Relaxed point defects in Ag2HgSiTe3Se (Cm)

Each is one defect in a periodic cell, named by the atoms that it adds and removes. Nearby atoms may have rearranged, and its site needn't be the most stable one. Unless it was free, the lattice is the bulk crystal's, which may come from another functional.

One Ag vacancy (Ag15Hg8Se8Si8Te24), relaxed in r2SCAN+rVV10:
63
Lattice="-8.8894 -8.7014 -0.046 -8.8894 8.7014 -0.046 26.5006 0 -11.9816" pbc="T T T"
Ag 13.394 -2.35 -12.023
Ag 17.821 1.95 -12.013
Ag 13.193 2.399 -11.887
Ag 22.364 2.406 -11.908
Te 10.755 2.534 -10.603
Te 15.706 -6.812 -10.467
Te 11.063 -2.354 -10.444
Te 19.956 -2.353 -10.389
Te 15.567 -1.98 -10.414
Te 15.472 1.931 -10.445
Te 19.984 2.415 -10.395
Te 15.524 6.734 -10.391
Hg 14.953 -4.461 -9.191
Hg 10.446 0.131 -9.239
Hg 19.344 0.029 -9.06
Hg 14.905 4.326 -9.108
Si 6.332 0.02 -8.86
Si 10.776 4.357 -8.86
Si 10.796 -4.319 -8.844
Si 15.197 -0.02 -8.825
Se 8.858 -4.334 -7.696
Se 4.393 0.006 -7.701
Se 13.238 -0.011 -7.704
Se 8.853 4.386 -7.673
Te 3.966 4.362 -7.369
Te 3.903 -4.366 -7.326
Te -0.567 0.046 -7.337
Te 8.377 -0.019 -7.312
Ag 4.566 -6.77 -6.041
Ag 9.059 -2.382 -5.979
Ag 0.113 -2.339 -6.044
Ag 4.59 -1.981 -6.019
Ag 4.588 1.988 -6.021
Ag 0.119 2.436 -6.002
Ag 9.03 2.374 -6.04
Ag 4.585 6.742 -6.028
Te 2.272 -6.776 -4.42
Te -2.174 -2.369 -4.405
Te 6.737 -2.381 -4.363
Te 2.257 -1.938 -4.403
Te 2.277 1.975 -4.4
Te -2.207 2.426 -4.444
Te 6.74 2.408 -4.382
Te 2.306 6.682 -4.359
Hg 1.741 -4.363 -3.085
Hg 6.087 0.019 -3.079
Hg 1.596 4.336 -2.982
Hg -2.357 0.036 -2.918
Si -2.466 -4.338 -2.82
Si -6.837 -0.024 -2.836
Si 1.922 0.021 -2.799
Si -2.463 4.363 -2.803
Se -4.394 -4.368 -1.657
Se -8.781 -0.054 -1.693
Se -4.42 4.355 -1.663
Se 0.106 0.227 -1.481
Te -13.804 0.027 -1.35
Te -4.762 0.045 -1.336
Te -9.308 4.353 -1.331
Te -9.407 -4.608 -1.235
Ag -8.658 -2.173 -0.168
Ag -8.698 6.77 -0.09
Ag -4.234 -2.344 -0.024

Au in place of one Hg atom (Ag12AuHg5Se6Si6Te18, charge +1), loosely relaxed in r2SCAN+rVV10:
48
Lattice="-8.8056 4.3507 6.0138 -4.5284 8.7014 -6.0828 -4.5284 -8.7014 -6.0828" pbc="T T T"
Au -7.609 -0.004 -9.324
Si -6.988 -4.285 -8.901
Si -6.986 4.289 -8.908
Se -8.936 4.331 -7.787
Te -9.408 -0.003 -7.422
Ag -8.703 -2.366 -6.109
Ag -13.237 1.965 -6.075
Ag -8.726 2.374 -6.113
Ag -8.733 6.291 -6.109
Te -6.612 -6.747 -4.464
Te -11.033 -2.386 -4.502
Te -6.574 -1.964 -4.452
Te -6.588 1.951 -4.464
Te -11.031 2.386 -4.499
Te -11.049 6.312 -4.508
Te -15.505 2.077 -4.435
Te -15.5 6.624 -4.426
Te -6.623 6.746 -4.443
Hg -7.276 -4.367 -3.177
Hg -11.659 -0.003 -3.174
Hg -2.809 -0.014 -3.172
Hg -7.239 4.339 -3.152
Hg -11.633 8.68 -3.138
Si -6.909 -0.009 -2.853
Si -11.32 4.354 -2.884
Si -6.968 8.71 -2.833
Se -13.301 4.355 -1.841
Se -8.851 -0.016 -1.714
Se -4.408 4.369 -1.69
Se -8.92 8.717 -1.699
Te -9.33 -4.354 -1.317
Te -13.742 -0.015 -1.311
Te -4.859 -0.005 -1.286
Te -9.309 4.353 -1.289
Te -13.743 8.713 -1.305
Ag -13.06 -2.423 -0.061
Ag -13.08 2.443 -0.131
Ag -13.078 6.262 -0.121
Ag -8.719 -1.963 -0.003
Ag -8.661 1.953 -0.043
Ag -4.217 2.403 -0.017
Ag -8.67 6.759 -0.02
Ag -13.084 11.131 -0.042
Te -10.976 1.913 1.561
Te -6.524 2.382 1.602
Te -10.983 6.788 1.579
Si -6.829 4.349 3.19
Se -8.787 4.348 4.301

Au in place of one Hg atom (Ag12AuHg5Se6Si6Te18, charge -1), loosely relaxed in r2SCAN+rVV10:
48
Lattice="-8.8056 4.3507 6.0138 -4.5284 8.7014 -6.0828 -4.5284 -8.7014 -6.0828" pbc="T T T"
Au -7.598 -0.006 -9.32
Si -7 4.302 -8.959
Se -8.926 4.351 -7.776
Te -9.445 0.014 -7.412
Ag -8.725 -2.325 -6.105
Ag -8.716 2.366 -6.121
Ag -8.748 6.312 -6.088
Ag -13.203 1.987 -6.039
Te -11.032 -2.363 -4.456
Te -6.594 -1.946 -4.454
Te -6.588 1.963 -4.471
Te -11.005 2.387 -4.466
Te -11.048 6.325 -4.48
Te -6.631 6.787 -4.452
Te -6.658 -6.743 -4.448
Te -15.497 2.076 -4.421
Te -15.501 6.637 -4.415
Hg -7.175 -4.342 -3.092
Hg -11.684 0.024 -3.12
Hg -2.7 -0.005 -3.085
Hg -7.092 4.37 -3.091
Hg -11.59 8.686 -3.051
Si -6.893 0.013 -2.868
Si -11.305 4.358 -2.88
Si -2.487 4.417 -2.872
Si -6.961 8.718 -2.815
Se -13.269 4.36 -1.82
Se -8.821 -0.005 -1.705
Se -4.407 4.377 -1.669
Se -8.905 8.722 -1.658
Te -9.328 -4.342 -1.301
Te -13.818 -0.016 -1.326
Te -4.872 0.002 -1.295
Te -9.272 4.358 -1.313
Te -13.801 8.726 -1.328
Ag -13.106 2.424 -0.126
Ag -13.088 6.29 -0.118
Ag -13.097 -2.383 0.006
Ag -8.706 -1.952 0.018
Ag -8.679 1.965 -0.016
Ag -4.258 2.39 -0.008
Ag -8.668 6.738 0.013
Ag -13.079 11.099 -0.021
Te -11.005 1.944 1.561
Te -6.546 2.396 1.635
Te -11 6.771 1.583
Si -6.827 4.369 3.208
Se -8.76 4.365 4.366

Au in place of one Hg atom (Ag12AuHg5Se6Si6Te18, atomic moments summing to 0.7 μB), loosely relaxed in r2SCAN+rVV10:
48
Lattice="-8.8056 4.3507 6.0138 -4.5284 8.7014 -6.0828 -4.5284 -8.7014 -6.0828" pbc="T T T"
Au -7.624 -0.009 -9.337
Si -7.002 4.288 -8.936
Se -8.949 4.331 -7.802
Te -9.443 0.001 -7.433
Ag -8.725 -2.351 -6.124
Ag -13.214 1.971 -6.069
Ag -8.73 2.366 -6.132
Ag -8.761 6.29 -6.119
Te -6.641 -6.747 -4.47
Te -11.041 -2.381 -4.491
Te -6.589 -1.964 -4.475
Te -6.598 1.945 -4.487
Te -11.021 2.377 -4.485
Te -11.055 6.318 -4.494
Te -6.647 6.762 -4.465
Te -15.495 2.071 -4.426
Te -15.491 6.622 -4.419
Hg -7.266 -4.356 -3.17
Hg -11.678 0 -3.152
Hg -2.781 -0.018 -3.15
Hg -7.181 4.341 -3.147
Hg -11.637 8.681 -3.101
Si -6.917 -0.009 -2.88
Si -11.317 4.35 -2.889
Si -2.478 4.408 -2.848
Si -6.984 8.71 -2.843
Se -13.284 4.351 -1.829
Se -8.848 -0.02 -1.723
Se -4.419 4.367 -1.696
Se -8.925 8.717 -1.692
Te -9.343 -4.356 -1.321
Te -13.785 -0.035 -1.32
Te -4.885 -0.007 -1.307
Te -9.293 4.35 -1.313
Te -13.785 8.731 -1.314
Ag -13.083 2.412 -0.144
Ag -13.081 6.289 -0.136
Ag -13.066 -2.428 -0.024
Ag -8.71 -1.968 -0.009
Ag -8.67 1.951 -0.045
Ag -4.245 2.392 -0.026
Ag -8.676 6.746 -0.019
Ag -13.08 11.134 -0.013
Te -10.99 1.918 1.555
Te -6.541 2.377 1.611
Te -10.996 6.773 1.573
Si -6.839 4.351 3.185
Se -8.784 4.349 4.319

Au in place of one Hg atom (Ag12AuHg5Se6Si6Te18, charge +3), loosely relaxed in r2SCAN+rVV10:
48
Lattice="-8.8056 4.3507 6.0138 -4.5284 8.7014 -6.0828 -4.5284 -8.7014 -6.0828" pbc="T T T"
Au -7.374 0.272 -9.177
Si -6.953 -4.183 -8.933
Se -8.205 3.862 -7.791
Te -9.51 -0.215 -7.55
Se -6.961 1.861 -7.192
Ag -13.331 1.913 -6.19
Ag -8.463 5.929 -6.238
Ag -9.111 -2.512 -6.023
Ag -4.866 2.604 -5.722
Ag -4.473 -2.624 -5.563
Ag -8.886 1.561 -5.483
Te -10.784 6.025 -4.715
Te -15.116 6.63 -4.658
Te -11.393 -2.426 -4.581
Te -6.836 -1.834 -4.639
Te -6.488 6.859 -4.583
Te -6.49 -6.615 -4.529
Te -11.216 2.356 -4.526
Te -15.417 2.291 -4.298
Te -6.749 2.152 -3.832
Hg -11.067 8.512 -3.59
Hg -7.527 -4.28 -3.431
Hg -11.402 -0.038 -3.178
Si -15.201 8.71 -3.162
Hg -2.474 0.225 -2.978
Si -6.972 8.813 -3.035
Si -6.849 -0.137 -2.767
Si -11.444 4.364 -2.842
Hg -6.83 4.975 -2.573
Se -8.869 8.684 -1.834
Se -8.829 -0.151 -1.681
Se -4.295 4.227 -1.58
Te -13.151 8.795 -1.649
Te -9.451 -4.451 -1.456
Te -13.661 -0.1 -1.471
Te -9.272 4.263 -1.466
Te -4.712 -0.327 -1.334
Ag -8.36 -2.204 -0.226
Ag -8.703 1.916 -0.15
Ag -9.009 6.675 -0.175
Ag -12.886 -2.375 0.007
Ag -4.17 2.067 -0.045
Ag -12.902 11.048 -0.046
Te -6.55 2.396 1.403
Te -10.897 2.089 1.548
Te -11.21 6.927 1.473
Si -6.937 4.287 3.083
Se -8.786 4.345 4.392

One interstitial H atom (Ag12HHg6Se6Si6Te18, charge +1), relaxed in r2SCAN+rVV10:
49
Lattice="-8.8056 4.3507 6.0138 -4.5284 8.7014 -6.0828 -4.5284 -8.7014 -6.0828" pbc="T T T"
Hg -7.744 0.046 -9.382
Si -6.965 -4.311 -8.925
Si -6.984 4.374 -8.932
Se -8.962 4.352 -7.87
Te -9.615 0.014 -7.385
Ag -8.776 2.402 -6.203
Ag -8.789 6.275 -6.166
Ag -8.824 -2.344 -6.124
Ag -13.151 2.023 -6.148
Te -6.67 -6.703 -4.475
Te -11.095 -2.374 -4.489
Te -6.685 -1.911 -4.508
Te -6.679 1.959 -4.534
Te -11.018 2.375 -4.495
Te -11.049 6.392 -4.498
Te -6.683 6.821 -4.527
Te -15.412 2.057 -4.42
Te -15.411 6.715 -4.444
Hg -7.281 -4.3 -3.18
Hg -6.935 4.388 -3.173
Hg -11.544 -0.007 -3.066
Hg -11.607 8.781 -3.065
Hg -2.692 0.032 -3.02
Si -11.061 4.385 -2.99
Si -6.93 0.034 -2.9
Si -7.069 8.741 -2.9
H -13.898 4.411 -2.561
Se -8.849 0.032 -1.708
Se -4.384 4.373 -1.696
Se -8.971 8.735 -1.688
Se -12.873 4.362 -1.493
Te -9.13 4.36 -1.37
Te -9.367 -4.334 -1.337
Te -13.749 -0.09 -1.334
Te -4.918 -0.008 -1.33
Te -13.781 8.804 -1.316
Ag -8.634 -1.982 -0.111
Ag -4.248 2.355 -0.072
Ag -8.677 1.979 -0.006
Ag -13.162 2.186 0.033
Ag -13.139 6.513 0.03
Ag -8.701 6.749 -0.043
Ag -13.074 -2.46 0.068
Ag -13.064 11.162 0.067
Te -10.955 2.003 1.596
Te -6.528 2.428 1.589
Te -10.954 6.769 1.607
Si -6.867 4.372 3.181
Se -8.781 4.352 4.373

One interstitial H atom (Ag12HHg6Se6Si6Te18, charge -1), loosely relaxed in r2SCAN+rVV10:
49
Lattice="-8.8056 4.3507 6.0138 -4.5284 8.7014 -6.0828 -4.5284 -8.7014 -6.0828" pbc="T T T"
Si -6.94 -4.354 -8.903
Si -6.95 4.346 -8.922
Hg -7.118 -0.008 -8.814
Se -8.889 4.339 -7.767
Te -9.471 -0.004 -7.315
Ag -13.099 1.814 -6.186
Ag -8.707 -2.433 -6.102
Ag -8.655 2.373 -6.081
Ag -8.652 6.32 -6.102
Te -6.569 -6.747 -4.457
Te -11.005 -2.394 -4.456
Te -11.049 2.376 -4.47
Te -11.043 6.345 -4.48
Te -6.595 -1.932 -4.444
Te -15.386 1.99 -4.409
Te -6.561 2.065 -4.383
H -13.497 4.366 -4.447
Te -15.409 6.702 -4.423
Te -6.531 6.7 -4.433
Si -12.317 4.362 -3.534
Hg -11.646 8.722 -3.167
Hg -7.18 -4.347 -3.113
Hg -11.629 -0.005 -3.139
Hg -2.761 0 -3.141
Hg -7.478 4.43 -3.012
Si -11.287 -4.353 -2.863
Si -6.899 0.057 -2.874
Si -6.902 8.675 -2.888
Se -8.841 8.567 -1.759
Se -8.833 0.118 -1.733
Se -4.373 4.346 -1.731
Se -13.411 4.35 -1.526
Te -9.62 4.339 -1.393
Te -9.282 -4.373 -1.276
Te -13.727 -0.077 -1.301
Te -4.87 -0.005 -1.298
Te -13.734 8.744 -1.323
Ag -8.579 -1.867 -0.124
Ag -8.549 2.196 -0.122
Ag -8.551 6.49 -0.14
Ag -12.997 -2.455 0.025
Ag -13.056 2.258 0.014
Ag -4.164 2.399 -0.036
Ag -13.032 6.426 0.032
Ag -12.958 11.097 0.013
Te -10.862 1.958 1.595
Te -6.461 2.402 1.615
Te -10.838 6.745 1.607
Se -8.69 4.325 4.372
